Relaxed crystal structures

KRh(CN)2 (Amm2), relaxed in r2SCAN:
{"group": "Amm2", "cell": {"a": 3.839, "b": 7.133, "c": 7.314}, "sites": [["K", "2b", 0.5, 0, 0.52], ["Rh", "2a", 0, 0, 0.0089], ["C", "4d", 0, 0.1845, 0.1939], ["N", "4d", 0, 0.2998, 0.3091]]}

NaRh(CN)2 (Cm), relaxed in r2SCAN:
{"group": "Cm", "cell": {"a": 7.282, "b": 7.199, "c": 5.302, "beta": 137.27}, "sites": [["Na", "2a", 0.55, 0, 0.12], ["Rh", "2a", -0.0656, 0, -0.0745], ["C", "4b", 0.1174, 0.1843, -0.08], ["N", "4b", 0.2359, 0.2998, -0.0716]]}

KRh(CN)2 (Cmcm), relaxed in r2SCAN:
{"group": "Cmcm", "cell": {"a": 7.139, "b": 7.31, "c": 7.655}, "sites": [["K", "4b", 0, 0.5, 0], ["Rh", "4c", 0, 0.9939, 0.25], ["C", "8g", 0.1846, 0.1786, 0.25], ["N", "8g", 0.3, 0.2937, 0.25]]}

KRh(CN)2 (Amm2), relaxed in PBEsol:
{"group": "Amm2", "cell": {"a": 3.865, "b": 7.055, "c": 7.299}, "sites": [["K", "2b", 0.5, 0, 0.52], ["Rh", "2a", 0, 0, 0.0059], ["C", "4d", 0, 0.1848, 0.1919], ["N", "4d", 0, 0.3007, 0.3093]]}

K2CN2 (C2/m), relaxed in PBEsol:
{"group": "C2/m", "cell": {"a": 5.733, "b": 5.646, "c": 5.734, "beta": 108.5}, "sites": [["K", "4i", 0.3227, 0, 0.7112], ["C", "2a", 0, 0, 0], ["N", "4i", 0.1616, 0, 0.2044]]}
